Relaxed point defects in ZrW3O8 (P63mc)

Each is one defect in a periodic cell, named by the atoms that it adds and removes. Nearby atoms may have rearranged, and its site needn't be the most stable one. Unless it was free, the lattice is the bulk crystal's, which may come from another functional.

O in place of one Zr atom (O49W18Zr5, charge +2), loosely relaxed in r2SCAN:
72
Lattice="8.6069 4.9692 0 0 9.9384 0 0 0 10.3185" pbc="T T T"
Zr 2.85 1.731 0.112
Zr 0.011 6.568 0.069
Zr 5.977 6.662 0.239
O 1.514 5.839 1.236
O 2.919 3.361 1.311
O 4.374 5.841 1.285
O 4.326 10.796 1.342
O 1.448 0.874 1.44
O 0.044 8.223 1.408
O 5.732 8.345 1.352
O 7.21 10.729 1.394
O 7.268 5.703 1.517
O 2.854 8.369 1.576
O 5.829 13.267 1.556
O 8.584 8.239 1.666
W 4.185 4.296 2.505
W 2.922 6.475 2.505
W 1.584 4.339 2.596
W 1.3 9.224 2.589
W 4.467 9.256 2.577
W 5.759 11.392 2.572
W 7.345 14.046 2.617
W 7.074 9.196 2.708
W 0.19 1.67 2.852
O 6.847 7.207 3.372
O 1.62 2.534 3.549
O 0.12 5.086 3.492
O 4.421 2.571 3.676
O 5.734 4.812 3.731
O 1.557 7.54 3.689
O 4.212 7.545 3.711
O 2.854 9.795 3.77
O 7.08 12.512 3.783
O 2.925 5.04 3.956
O 8.428 5.066 4.027
O 5.717 9.982 4.051
O 7.746 7.898 4.261
Zr 2.892 8.171 5.135
Zr 5.58 3.337 5.159
O 1.447 9.068 6.499
O 5.713 11.609 6.512
O 7.087 14.025 6.547
O 1.433 4.125 6.581
O 4.313 4.144 6.588
O 2.89 6.626 6.573
O 4.211 9.061 6.59
O 2.855 11.55 6.722
O 8.568 11.591 6.697
O 5.724 6.618 6.779
O 8.579 6.595 6.898
O 7.106 9.069 6.871
W 2.819 3.495 7.738
W 1.582 5.662 7.724
W 1.388 10.626 7.73
W 4.456 10.68 7.724
W 7.057 10.729 7.681
W 8.604 13.41 7.696
W 7.195 5.633 7.774
W 4.105 5.687 7.813
W 5.578 8.359 7.843
O 1.595 2.382 8.918
O 0.002 5.138 8.893
O 1.245 7.435 8.864
O 7.007 7.355 8.936
O 2.846 10.033 8.895
O 4.201 12.257 8.892
O 7.264 12.347 8.859
O 5.758 5.098 8.977
O 4.417 7.39 9.019
O 0.001 0.13 9.11
O 5.892 9.895 9.115
O 2.819 4.933 9.192

O in place of one Zr atom (O49W18Zr5, charge +4), loosely relaxed in r2SCAN:
72
Lattice="8.6069 4.9692 0 0 9.9384 0 0 0 10.3185" pbc="T T T"
Zr 5.779 6.65 0.011
Zr 2.688 1.61 0.118
Zr 0.179 6.49 0.129
O 5.717 8.295 1.326
O 4.283 10.792 1.294
O 7.173 10.8 1.283
O 8.588 13.182 1.349
O 2.874 3.287 1.395
O 4.349 5.821 1.35
O 7.145 5.794 1.355
O 5.728 3.369 1.517
O 2.83 8.23 1.543
O 1.402 10.689 1.517
O 0.009 3.255 1.59
O 1.49 5.786 1.557
W 4.17 4.236 2.522
W 4.462 9.248 2.506
W 7.01 9.27 2.543
W 5.723 11.438 2.497
W 7.314 14.146 2.507
W 2.99 6.466 2.605
W 1.282 9.092 2.55
W 1.521 4.021 2.767
W 8.363 6.567 2.75
O 1.439 2.409 3.555
O 7.057 7.441 3.563
O 8.586 9.802 3.55
O 4.434 2.588 3.69
O 5.745 4.824 3.687
O 4.185 7.513 3.715
O 1.558 7.562 3.718
O 2.885 9.793 3.681
O 7.074 12.512 3.67
O 0.16 9.985 3.943
O 5.718 9.998 3.943
O 2.697 5.042 3.995
Zr 5.783 13.225 5.142
Zr 2.877 8.412 5.202
O 0.008 2.665 5.612
O 4.357 4.14 6.512
O 2.881 6.694 6.49
O 1.454 9.118 6.529
O 4.288 9.144 6.544
O 7.183 14.076 6.497
O 0.013 1.701 6.568
O 5.716 11.681 6.59
O 5.719 6.663 6.7
O 8.602 11.62 6.743
O 7.172 9.189 6.848
O 2.924 11.62 6.752
O 1.459 4.131 6.876
W 1.289 0.777 7.74
W 4.15 5.725 7.682
W 7.326 5.724 7.716
W 1.571 5.814 7.695
W 5.737 8.41 7.693
W 0.002 8.518 7.74
W 2.978 3.428 7.762
W 4.469 10.697 7.769
W 7.034 10.855 7.829
O 1.578 2.417 8.926
O 5.701 5.131 8.851
O 0.014 5.166 8.914
O 1.346 7.39 8.895
O 4.415 7.396 8.853
O 7.045 7.378 8.89
O 2.9 10.094 8.905
O 4.177 2.43 8.953
O 7.314 12.375 8.971
O 2.755 4.952 9.099
O 5.869 9.832 9.135
O 0.004 0.044 9.158

O in place of one Zr atom (O49W18Zr5, charge -2), loosely relaxed in r2SCAN:
72
Lattice="8.6069 4.9692 0 0 9.9384 0 0 0 10.3185" pbc="T T T"
Zr 2.862 1.677 0.022
Zr 8.594 11.557 0.006
Zr 5.841 6.644 0.054
O 2.91 3.343 1.337
O 1.509 5.843 1.273
O 5.699 8.337 1.339
O 1.434 0.859 1.439
O 4.368 5.831 1.371
O 0.032 8.2 1.435
O 7.186 10.73 1.399
O 4.293 10.795 1.39
O 7.226 5.67 1.477
O 8.573 8.23 1.635
O 2.83 8.349 1.597
O 5.796 13.236 1.577
W 1.572 4.322 2.592
W 4.158 4.257 2.553
W 2.895 6.466 2.557
W 1.278 9.214 2.605
W 4.457 9.225 2.587
W 5.74 11.378 2.597
W 7.311 14.071 2.592
W 7.054 9.181 2.683
W 0.164 1.662 2.818
O 6.824 7.176 3.298
O 1.583 2.506 3.545
O 0.093 5.052 3.497
O 5.73 4.789 3.747
O 1.549 7.564 3.731
O 4.443 12.496 3.731
O 4.179 7.547 3.751
O 2.835 9.81 3.763
O 7.084 12.502 3.756
O 2.886 5.012 3.988
O 8.396 5.073 4.008
O 5.718 9.947 4.051
O 7.703 7.864 4.217
Zr 2.898 8.252 5.243
Zr 5.681 3.309 5.255
O 4.325 4.15 6.546
O 2.893 6.642 6.549
O 1.443 9.097 6.497
O 4.29 9.097 6.536
O 5.732 11.597 6.513
O 7.156 14.058 6.513
O 0.009 1.655 6.601
O 1.445 4.141 6.59
O 7.182 9.097 6.617
O 0.003 6.636 6.77
O 5.723 6.614 6.794
O 2.883 11.586 6.778
W 1.258 0.734 7.727
W 2.844 3.509 7.739
W 1.596 5.679 7.736
W 7.357 5.704 7.73
W 5.76 8.473 7.748
W 7.012 10.649 7.723
W 4.148 5.703 7.813
W 0.004 8.464 7.761
W 4.465 10.669 7.781
O 1.556 2.407 8.939
O 1.302 7.406 8.93
O 7.085 7.383 8.941
O 2.896 10.069 8.941
O 8.606 10.067 8.933
O 4.205 12.335 8.938
O 7.302 12.377 8.924
O 5.734 5.104 8.963
O 4.445 7.352 8.984
O 0.007 0.005 9.184
O 2.843 4.949 9.2
O 5.762 9.94 9.188

O in place of one Zr atom (O49W18Zr5, charge -4), loosely relaxed in r2SCAN:
72
Lattice="8.6069 4.9692 0 0 9.9384 0 0 0 10.3185" pbc="T T T"
Zr 2.845 1.689 0.069
Zr 0.017 6.591 0.068
Zr 5.81 6.671 0.074
O 2.934 3.357 1.299
O 7.215 5.713 1.301
O 1.504 5.833 1.301
O 5.686 8.361 1.301
O 1.409 0.838 1.37
O 4.364 5.834 1.38
O 0.016 8.25 1.397
O 7.177 10.738 1.376
O 4.291 10.803 1.395
O 2.868 8.321 1.62
O 8.584 8.27 1.597
O 5.766 13.229 1.617
W 1.565 4.216 2.625
W 4.156 4.253 2.578
W 2.892 6.445 2.58
W 1.264 9.227 2.616
W 4.47 9.234 2.599
W 5.758 11.387 2.615
W 7.354 14.161 2.598
W 0.004 1.532 2.667
W 7.066 9.174 2.672
O 6.703 7.188 3.253
O 1.533 2.504 3.472
O 0.067 5.039 3.481
O 5.752 4.813 3.776
O 1.558 7.532 3.76
O 4.176 7.543 3.772
O 2.872 9.816 3.782
O 4.438 12.493 3.756
O 7.073 12.483 3.781
O 2.878 4.974 4.016
O 8.605 4.976 4.059
O 7.697 7.753 4.145
O 5.746 9.934 4.064
Zr 2.863 8.279 5.209
Zr 5.738 13.24 5.21
O 4.334 4.14 6.544
O 2.887 6.649 6.543
O 1.453 9.097 6.543
O 4.287 9.109 6.538
O 5.734 11.615 6.542
O 7.164 14.065 6.538
O 0.013 1.66 6.615
O 1.444 4.146 6.601
O 7.181 9.12 6.611
O 0.003 6.64 6.791
O 5.735 6.624 6.784
O 2.883 11.59 6.792
W 1.256 0.743 7.748
W 2.856 3.52 7.744
W 1.608 5.683 7.745
W 7.361 5.711 7.745
W 5.76 8.491 7.744
W 7.008 10.653 7.748
W 4.152 5.707 7.791
W 0.003 8.471 7.79
W 4.468 10.673 7.792
O 1.561 2.419 8.947
O 0.006 5.11 8.946
O 5.729 5.12 8.944
O 1.312 7.404 8.942
O 4.431 7.369 8.941
O 7.071 7.396 8.936
O 2.894 10.079 8.947
O 4.199 12.34 8.941
O 7.31 12.373 8.945
O 0.007 0.013 9.205
O 2.865 4.966 9.202
O 5.752 9.938 9.207

O in place of one Zr atom (O49W18Zr5, charge +3, atomic moments summing to 1 μB), loosely relaxed in r2SCAN:
72
Lattice="8.6069 4.9692 0 0 9.9384 0 0 0 10.3185" pbc="T T T"
Zr 0.001 6.568 0.044
Zr 2.839 1.766 0.107
Zr 5.995 6.65 0.211
O 1.495 5.842 1.282
O 4.39 5.853 1.317
O 5.722 8.342 1.329
O 4.313 10.796 1.332
O 2.911 3.368 1.394
O 0.05 8.212 1.405
O 7.207 10.725 1.409
O 1.452 0.879 1.458
O 7.279 5.695 1.514
O 5.818 13.278 1.544
O 2.846 8.34 1.562
O 8.587 8.252 1.684
W 4.227 4.284 2.504
W 2.918 6.48 2.499
W 1.304 9.212 2.582
W 4.453 9.249 2.56
W 5.741 11.392 2.555
W 7.364 14.036 2.611
W 1.51 4.362 2.672
W 7.02 9.177 2.687
W 0.175 1.656 2.852
O 6.833 7.187 3.355
O 0.099 5.109 3.518
O 1.595 2.551 3.56
O 4.431 2.568 3.669
O 5.73 4.802 3.713
O 1.575 7.53 3.695
O 4.196 7.528 3.698
O 2.853 9.796 3.756
O 7.075 12.502 3.768
O 2.952 4.953 3.95
O 8.425 5.058 4.027
O 5.687 9.975 4.033
O 7.711 7.902 4.246
Zr 2.909 8.207 5.15
Zr 5.597 3.312 5.181
O 1.454 9.07 6.503
O 5.714 11.607 6.516
O 7.096 14.026 6.537
O 1.441 4.129 6.573
O 4.323 4.147 6.58
O 2.897 6.63 6.557
O 4.212 9.074 6.603
O 2.866 11.552 6.731
O 8.574 11.596 6.696
O 5.728 6.625 6.774
O 8.591 6.598 6.89
O 7.104 9.07 6.858
W 2.825 3.502 7.731
W 1.591 5.669 7.715
W 0.001 8.445 7.696
W 1.395 10.63 7.734
W 4.461 10.686 7.742
W 7.068 10.723 7.675
W 7.204 5.641 7.758
W 4.111 5.693 7.804
W 5.582 8.363 7.846
O 1.593 2.395 8.917
O 0.011 5.134 8.887
O 1.249 7.435 8.868
O 7.021 7.362 8.927
O 2.848 10.051 8.915
O 4.203 12.269 8.907
O 7.271 12.348 8.862
O 5.766 5.103 8.969
O 4.43 7.387 9.024
O 0 0.138 9.106
O 5.912 9.895 9.118
O 2.828 4.939 9.186

O in place of one Zr atom (O49W18Zr5, charge +1, atomic moments summing to 1 μB), loosely relaxed in r2SCAN:
72
Lattice="8.6069 4.9692 0 0 9.9384 0 0 0 10.3185" pbc="T T T"
Zr 2.859 1.709 0.074
Zr 0.032 6.569 0.064
Zr 5.96 6.626 0.194
O 1.522 5.832 1.248
O 2.921 3.346 1.318
O 4.371 5.835 1.306
O 5.724 8.329 1.344
O 1.451 0.87 1.434
O 0.045 8.215 1.415
O 7.208 10.73 1.394
O 4.32 10.79 1.352
O 7.26 5.69 1.503
O 2.852 8.356 1.581
O 5.824 13.255 1.56
O 8.589 8.232 1.655
W 4.181 4.278 2.514
W 2.923 6.468 2.523
W 1.588 4.325 2.595
W 1.3 9.223 2.59
W 4.471 9.239 2.577
W 5.757 11.383 2.576
W 7.343 14.046 2.612
W 7.071 9.186 2.694
W 0.19 1.662 2.84
O 6.847 7.194 3.347
O 0.118 5.07 3.49
O 1.615 2.52 3.555
O 4.437 2.566 3.694
O 5.738 4.81 3.729
O 1.551 7.54 3.696
O 4.199 7.544 3.73
O 2.85 9.797 3.764
O 7.086 12.509 3.778
O 2.922 5.025 3.966
O 8.425 5.065 4.021
O 5.723 9.966 4.048
O 7.735 7.887 4.247
Zr 5.606 3.35 5.182
Zr 2.867 8.19 5.158
O 7.111 4.114 6.526
O 1.431 9.088 6.492
O 5.714 11.629 6.524
O 1.431 4.133 6.58
O 4.309 4.156 6.575
O 2.883 6.64 6.574
O 4.221 9.07 6.572
O 2.871 11.553 6.74
O 8.565 11.593 6.721
O 5.706 6.629 6.783
O 8.587 6.644 6.777
O 7.113 9.09 6.879
W 2.819 3.498 7.734
W 1.584 5.666 7.732
W 1.319 10.644 7.722
W 4.444 10.677 7.733
W 7.047 10.754 7.707
W 8.597 13.431 7.726
W 4.11 5.692 7.82
W 7.264 5.661 7.753
W 5.59 8.361 7.824
O 1.577 2.385 8.921
O 0.001 5.132 8.907
O 1.256 7.425 8.888
O 7.025 7.358 8.934
O 2.887 10.06 8.894
O 4.208 12.286 8.894
O 7.256 12.347 8.894
O 5.722 5.126 8.966
O 4.419 7.409 9.015
O 0.002 0.074 9.148
O 5.889 9.881 9.124
O 2.822 4.926 9.197

O in place of one Zr atom (O49W18Zr5, charge +5, atomic moments summing to 0.9 μB), loosely relaxed in r2SCAN:
72
Lattice="8.6069 4.9692 0 0 9.9384 0 0 0 10.3185" pbc="T T T"
Zr 5.783 6.687 0.026
Zr 2.683 1.624 0.138
Zr 0.178 6.472 0.146
O 4.351 5.824 1.334
O 7.141 5.789 1.333
O 5.729 8.299 1.34
O 4.279 10.785 1.279
O 7.173 10.792 1.28
O 8.59 13.177 1.339
O 2.861 3.287 1.403
O 5.726 3.369 1.509
O 2.828 8.232 1.537
O 1.399 10.695 1.514
O 0.022 3.264 1.588
O 1.491 5.777 1.566
W 4.175 4.243 2.514
W 1.28 9.086 2.543
W 4.457 9.255 2.503
W 5.719 11.439 2.483
W 7.312 14.143 2.492
W 2.995 6.47 2.594
W 7.029 9.275 2.559
W 8.367 6.563 2.72
W 1.519 4.016 2.784
O 1.419 2.411 3.58
O 7.087 7.433 3.571
O 8.588 9.805 3.572
O 4.428 2.591 3.683
O 5.746 4.819 3.684
O 4.188 7.512 3.712
O 1.558 7.565 3.716
O 2.881 9.796 3.678
O 7.07 12.514 3.665
O 0.154 9.99 3.925
O 5.714 10.007 3.938
O 2.701 5.056 3.987
Zr 5.77 13.211 5.123
Zr 2.891 8.403 5.176
O 0.001 2.647 5.641
O 4.367 4.147 6.523
O 2.886 6.708 6.509
O 4.275 9.152 6.545
O 7.17 14.07 6.526
O 0.01 1.661 6.555
O 1.47 9.116 6.551
O 5.707 11.694 6.611
O 5.737 6.659 6.697
O 8.6 11.612 6.737
O 2.907 1.689 6.759
O 7.153 9.208 6.845
O 1.473 4.147 6.892
W 4.158 5.731 7.68
W 7.299 5.699 7.737
W 1.568 5.827 7.699
W 5.724 8.409 7.683
W 0.009 8.503 7.729
W 3.002 3.431 7.776
W 1.314 10.693 7.76
W 4.46 10.695 7.766
W 7.031 10.869 7.841
O 4.421 7.403 8.849
O 1.572 2.401 8.901
O 5.707 5.131 8.861
O 0.009 5.171 8.905
O 1.341 7.391 8.896
O 7.053 7.369 8.855
O 2.895 10.09 8.912
O 4.176 2.435 8.956
O 7.312 12.383 8.966
O 2.74 4.955 9.093
O 5.879 9.821 9.122
O 0.006 0.04 9.157

O in place of one Zr atom (O49W18Zr5, charge -1, atomic moments summing to 1 μB), loosely relaxed in r2SCAN:
72
Lattice="8.6069 4.9692 0 0 9.9384 0 0 0 10.3185" pbc="T T T"
Zr 8.594 11.555 0.015
Zr 2.876 1.719 0.052
Zr 5.827 6.691 0.086
O 2.905 3.355 1.339
O 1.504 5.846 1.267
O 5.706 8.35 1.341
O 1.443 0.868 1.438
O 4.363 5.83 1.354
O 0.03 8.211 1.425
O 7.194 10.731 1.397
O 4.3 10.797 1.378
O 7.215 5.676 1.47
O 8.577 8.24 1.641
O 2.832 8.357 1.594
O 5.795 13.243 1.575
W 2.894 6.472 2.547
W 1.569 4.334 2.601
W 4.161 4.273 2.552
W 1.276 9.22 2.599
W 4.455 9.24 2.588
W 5.747 11.384 2.589
W 7.311 14.086 2.585
W 7.06 9.188 2.694
W 0.175 1.673 2.821
O 6.831 7.181 3.297
O 0.093 5.063 3.504
O 1.588 2.515 3.555
O 4.429 2.557 3.717
O 5.725 4.791 3.749
O 4.193 7.546 3.738
O 1.553 7.568 3.726
O 2.84 9.808 3.765
O 7.077 12.508 3.751
O 2.889 5.028 3.988
O 8.396 5.082 4.005
O 5.72 9.961 4.051
O 7.703 7.866 4.227
Zr 5.653 3.282 5.226
Zr 2.921 8.228 5.215
O 1.458 9.088 6.496
O 4.291 9.084 6.543
O 5.729 11.589 6.52
O 7.14 14.047 6.512
O 1.442 4.13 6.585
O 4.323 4.139 6.552
O 2.892 6.632 6.552
O 7.183 9.09 6.615
O 0.007 1.664 6.774
O 0.001 6.643 6.755
O 5.731 6.576 6.791
O 2.872 11.549 6.773
W 2.838 3.5 7.737
W 1.588 5.67 7.727
W 7.279 5.665 7.748
W 0.004 8.451 7.74
W 5.765 8.465 7.749
W 1.331 10.637 7.743
W 7.017 10.641 7.717
W 4.131 5.692 7.812
W 4.477 10.656 7.781
O 1.571 2.394 8.937
O 1.292 7.416 8.905
O 7.07 7.369 8.937
O 2.878 10.06 8.944
O 8.605 10.073 8.926
O 4.206 12.321 8.929
O 7.312 12.389 8.903
O 5.752 5.094 8.959
O 4.443 7.337 8.978
O 0.003 0.076 9.16
O 2.831 4.94 9.194
O 5.77 9.931 9.185

O in place of one W atom (O49W17Zr6, charge +2), loosely relaxed in r2SCAN:
72
Lattice="8.6069 4.9692 0 0 9.9384 0 0 0 10.3185" pbc="T T T"
Zr 3.02 11.59 0.044
O 0.139 8.272 1.316
O 1.577 10.765 1.342
O 7.185 10.922 1.342
O 1.37 5.842 1.404
O 4.35 5.837 1.356
O 7.242 5.793 1.351
O 5.644 8.267 1.372
O 2.997 3.29 1.522
O 5.751 3.323 1.49
O 4.448 10.699 1.534
O 0.241 3.234 1.564
O 3.079 8.279 1.657
W 5.914 11.577 2.383
W 0.101 1.438 2.545
W 2.884 6.395 2.524
W 1.415 9.195 2.531
W 7.482 14.144 2.513
W 4.213 4.272 2.57
W 1.328 4.269 2.664
W 4.719 8.854 2.764
O 5.789 4.806 3.605
O 4.5 2.622 3.68
O 1.617 7.484 3.698
O 3.026 9.671 3.715
O 5.624 10.236 3.678
O 7.096 12.483 3.677
O 1.216 2.566 3.766
O 4.216 7.366 3.783
O 6.647 8.316 3.822
O 2.892 4.766 3.922
O 0.218 4.958 3.875
O 7.249 6.954 3.914
O 0.123 9.87 3.958
Zr 5.685 3.324 5.217
Zr 8.354 8.308 5.158
Zr 2.693 8.33 5.278
O 1.338 4.115 6.513
O 4.292 4.141 6.519
O 7.14 4.182 6.483
O 2.857 6.635 6.463
O 4.25 9.113 6.474
O 5.7 11.623 6.465
O 8.589 6.706 6.559
O 1.403 9.171 6.565
O 7.131 9.152 6.569
O 5.685 6.662 6.746
O 8.541 11.647 6.735
O 2.804 1.679 6.76
W 2.798 3.516 7.72
W 1.539 5.715 7.671
W 4.097 5.728 7.729
W 7.285 5.746 7.719
W 5.657 8.497 7.734
W 4.402 10.702 7.713
W 6.949 10.732 7.732
W 8.539 13.479 7.748
W 1.222 0.805 7.787
O 4.193 2.457 8.869
O 5.697 5.145 8.9
O 1.292 7.417 8.852
O 4.399 7.397 8.905
O 7.035 7.45 8.876
O 2.857 10.103 8.924
O 8.562 10.084 8.857
O 7.262 12.383 8.91
O 1.591 2.426 8.989
O 2.794 5.005 9.136
O 8.527 5.013 9.181
O 5.668 9.988 9.156
Zr 0.058 6.585 10.265
Zr 5.825 6.67 10.308

O in place of one W atom (O49W17Zr6, charge +4), loosely relaxed in r2SCAN:
72
Lattice="8.6069 4.9692 0 0 9.9384 0 0 0 10.3185" pbc="T T T"
Zr 5.803 6.685 0.004
Zr 8.588 11.495 0.005
Zr 3.046 11.494 0.184
O 5.325 8.132 1.199
O 7.095 11.193 1.199
O 4.359 5.757 1.339
O 0.064 8.25 1.336
O 1.413 5.814 1.379
O 7.144 5.804 1.378
O 2.966 3.25 1.55
O 1.536 10.713 1.548
O 0.257 3.161 1.562
O 2.902 8.239 1.606
O 4.381 10.72 1.598
O 5.788 13.241 1.606
W 4.266 4.19 2.525
W 2.908 6.364 2.513
W 1.374 9.117 2.521
W 7.419 14.172 2.509
O 6.514 9.486 2.563
W 1.388 4.274 2.676
W 8.463 6.595 2.68
W 4.636 9.002 2.672
W 5.995 11.357 2.671
O 5.817 4.808 3.685
O 1.61 7.465 3.688
O 4.239 7.467 3.727
O 2.893 9.671 3.694
O 4.543 12.535 3.694
O 7.129 12.469 3.723
O 1.273 2.575 3.777
O 2.957 4.742 3.912
O 0.226 4.938 3.861
O 7.312 7.271 3.866
O 0.242 9.971 3.911
O 5.139 10.283 4.062
Zr 8.53 8.331 5.206
Zr 5.614 3.363 5.253
Zr 2.754 8.364 5.258
O 7.11 9.141 6.444
O 2.882 6.614 6.451
O 4.25 9.108 6.52
O 5.714 11.637 6.52
O 7.188 14.071 6.452
O 0.012 1.743 6.576
O 1.368 4.088 6.577
O 4.275 4.093 6.66
O 5.718 6.595 6.701
O 0.012 6.661 6.7
O 1.457 9.159 6.68
O 2.866 1.654 6.767
W 1.594 5.729 7.69
W 7.309 5.695 7.688
W 4.149 5.758 7.726
W 5.722 8.472 7.692
W 4.456 10.678 7.745
W 6.997 10.677 7.69
W 8.553 13.395 7.731
W 1.289 0.911 7.822
W 2.739 3.407 7.818
O 5.752 5.113 8.833
O 1.31 7.366 8.834
O 4.398 7.367 8.816
O 7.056 7.392 8.814
O 8.597 10.064 8.812
O 7.29 12.382 8.817
O 4.151 2.402 8.944
O 2.863 10.115 8.944
O 1.532 2.431 9.098
O 2.942 4.948 9.138
O 0.072 9.876 9.132
O 5.75 9.929 9.133

O in place of one W atom (O49W17Zr6, charge -2), loosely relaxed in r2SCAN:
72
Lattice="8.6069 4.9692 0 0 9.9384 0 0 0 10.3185" pbc="T T T"
Zr 0.04 6.58 0.04
Zr 5.797 6.609 0.04
Zr 2.912 11.564 0.133
O 5.287 8.108 1.166
O 7.099 11.24 1.17
O 4.306 5.734 1.294
O 0.056 8.309 1.291
O 2.93 3.261 1.388
O 1.416 5.778 1.385
O 7.177 5.821 1.384
O 1.512 10.734 1.396
O 0.21 3.186 1.621
O 2.901 8.297 1.634
O 4.324 10.753 1.565
O 5.737 13.211 1.636
O 6.445 9.527 2.466
W 1.559 4.211 2.637
W 4.174 4.245 2.57
W 2.902 6.379 2.569
W 8.602 6.479 2.639
W 4.566 9.027 2.604
W 1.277 9.161 2.571
W 5.941 11.405 2.606
W 7.401 14.171 2.569
O 4.486 2.621 3.723
O 5.793 4.839 3.743
O 1.576 7.467 3.745
O 2.841 9.708 3.722
O 1.393 2.506 3.769
O 4.274 7.521 3.757
O 7.095 12.413 3.76
O 0.271 4.858 3.885
O 7.404 7.27 3.889
O 2.943 4.968 4.025
O 0.036 9.868 4.027
O 5.117 10.294 4.018
Zr 8.548 8.318 5.097
Zr 5.686 3.372 5.196
Zr 2.797 8.298 5.196
O 4.306 4.1 6.545
O 2.88 6.612 6.485
O 1.471 9.125 6.542
O 4.276 9.095 6.518
O 7.161 9.116 6.502
O 5.736 11.626 6.519
O 7.189 14.075 6.486
O 0.045 1.691 6.571
O 1.426 4.083 6.571
O 0.003 6.628 6.729
O 5.736 6.62 6.729
O 2.866 1.657 6.791
W 1.599 5.695 7.716
W 4.142 5.708 7.737
W 7.343 5.705 7.716
W 5.728 8.467 7.725
W 7.007 10.682 7.724
W 8.603 13.435 7.737
W 1.277 0.746 7.781
W 2.86 3.487 7.782
W 4.463 10.674 7.752
O 0.003 5.1 8.869
O 5.735 5.089 8.855
O 1.328 7.394 8.856
O 4.424 7.368 8.852
O 7.059 7.384 8.87
O 2.89 10.064 8.927
O 4.202 12.339 8.929
O 7.307 12.36 8.853
O 1.584 2.395 8.983
O 2.863 4.995 9.18
O 8.582 4.96 9.18
O 5.747 9.934 9.165

O in place of one W atom (O49W17Zr6, charge -4), loosely relaxed in r2SCAN:
72
Lattice="8.6069 4.9692 0 0 9.9384 0 0 0 10.3185" pbc="T T T"
Zr 2.791 1.698 0.119
Zr 0.019 6.589 0.086
Zr 5.777 6.625 0.085
O 5.293 8.093 1.148
O 7.112 11.245 1.149
O 4.289 5.739 1.314
O 0.042 8.322 1.315
O 2.938 3.292 1.377
O 1.429 5.791 1.411
O 7.172 5.804 1.411
O 1.486 10.713 1.379
O 4.282 10.776 1.357
O 0.259 3.161 1.607
O 2.871 8.282 1.649
O 5.735 13.247 1.649
O 6.495 9.5 2.438
W 4.175 4.255 2.597
W 2.914 6.422 2.602
W 1.273 9.16 2.598
W 4.586 9.194 2.557
W 5.805 11.306 2.558
W 7.368 14.142 2.602
W 0.005 1.489 2.651
W 1.581 4.216 2.651
O 4.421 2.571 3.696
O 2.852 9.79 3.698
O 1.38 2.513 3.793
O 5.769 4.803 3.794
O 1.594 7.506 3.796
O 4.258 7.538 3.76
O 7.073 12.421 3.76
O 0.277 4.874 3.889
O 7.393 7.259 3.89
O 2.942 4.984 4.053
O 0.023 9.863 4.052
O 5.279 10.2 4.2
Zr 8.493 8.348 5.075
Zr 2.952 8.352 5.142
Zr 5.716 13.144 5.143
O 0.033 1.688 6.539
O 1.423 4.094 6.54
O 4.328 4.101 6.51
O 2.882 6.64 6.478
O 1.48 9.106 6.508
O 7.162 9.114 6.543
O 7.165 14.059 6.479
O 4.285 9.102 6.593
O 5.733 11.613 6.592
O 5.745 6.637 6.726
O 8.599 11.579 6.726
O 2.893 11.579 6.774
W 2.875 3.495 7.734
W 1.609 5.702 7.699
W 4.154 5.7 7.709
W 7.34 5.692 7.698
W 0.008 8.457 7.708
W 1.278 10.667 7.733
W 5.744 8.461 7.771
W 4.467 10.671 7.811
W 7.018 10.67 7.77
O 5.739 5.083 8.831
O 1.334 7.392 8.831
O 1.547 2.418 8.904
O 4.172 2.416 8.932
O 0.027 5.102 8.879
O 4.424 7.351 8.854
O 7.069 7.361 8.88
O 2.861 10.082 8.93
O 7.32 12.367 8.854
O 8.596 14.892 9.149
O 2.875 4.984 9.15
O 5.761 9.924 9.219

O in place of one W atom (O49W17Zr6, charge +1, atomic moments summing to 0.9 μB), loosely relaxed in r2SCAN:
72
Lattice="8.6069 4.9692 0 0 9.9384 0 0 0 10.3185" pbc="T T T"
Zr 5.833 6.671 0.002
Zr 3.034 11.568 0.072
O 4.339 5.822 1.307
O 0.124 8.264 1.319
O 1.558 10.749 1.329
O 7.18 10.914 1.346
O 1.392 5.806 1.375
O 7.227 5.792 1.363
O 5.643 8.265 1.365
O 2.946 3.249 1.489
O 5.743 3.322 1.483
O 4.442 10.685 1.535
O 0.208 3.223 1.584
O 3.073 8.288 1.67
W 5.922 11.585 2.394
W 0.098 1.453 2.543
W 4.214 4.284 2.527
W 2.891 6.378 2.548
W 1.401 9.187 2.537
W 7.464 14.137 2.528
W 1.42 4.24 2.635
W 4.705 8.863 2.751
O 5.807 4.815 3.642
O 4.5 2.629 3.658
O 1.592 7.486 3.707
O 3.001 9.682 3.727
O 5.589 10.241 3.686
O 7.1 12.481 3.7
O 1.25 2.538 3.761
O 4.219 7.387 3.794
O 6.647 8.337 3.815
O 2.923 4.828 3.946
O 0.264 4.921 3.864
O 7.261 6.981 3.909
O 0.113 9.876 3.961
Zr 8.38 8.35 5.12
Zr 5.656 3.365 5.193
Zr 2.687 8.319 5.261
O 1.344 4.119 6.523
O 4.286 4.142 6.537
O 7.138 4.173 6.488
O 2.858 6.638 6.478
O 4.248 9.116 6.469
O 5.701 11.635 6.465
O 8.592 6.708 6.554
O 1.405 9.165 6.567
O 7.136 9.151 6.562
O 5.681 6.66 6.745
O 8.547 11.647 6.738
O 2.804 1.687 6.759
W 2.795 3.516 7.738
W 1.542 5.716 7.684
W 4.096 5.731 7.743
W 7.289 5.748 7.711
W 5.659 8.5 7.727
W 4.403 10.705 7.707
W 6.948 10.736 7.726
W 1.222 0.808 7.783
W 8.538 13.479 7.753
O 4.19 2.451 8.877
O 5.701 5.148 8.899
O 1.289 7.415 8.864
O 4.403 7.403 8.904
O 7.034 7.45 8.871
O 2.859 10.098 8.909
O 8.559 10.082 8.858
O 7.266 12.377 8.913
O 1.591 2.418 8.989
O 5.668 9.99 9.15
O 2.792 5.007 9.151
O 8.525 5.019 9.179
Zr 0.068 6.566 10.288
